Relaxed crystal structures

Ti2GeSi3 (Pmmn), relaxed in PBEsol:
{"group": "Pmmn", "origin": 2, "cell": {"a": 3.54, "b": 3.576, "c": 13.602}, "sites": [["Ti", "2a", 0.25, 0.25, 0.1456], ["Ti", "2b", 0.25, 0.75, 0.3555], ["Ge", "2a", 0.25, 0.25, 0.8094], ["Si", "2a", 0.25, 0.25, 0.4997], ["Si", "2b", 0.25, 0.75, 0.0001], ["Si", "2b", 0.25, 0.75, 0.684]]}
